Relaxed crystal structures

SrCa(O2)2 (C2/m), relaxed in r2SCAN:
{"group": "C2/m", "cell": {"a": 7.569, "b": 3.395, "c": 7.479, "beta": 125.95}, "sites": [["Sr", "2a", 0, 0, 0], ["Ca", "2d", 0, 0.5, 0.5], ["O", "4i", 0.1865, 0, 0.8032], ["O", "4i", 0.2769, 0, 0.6711]]}
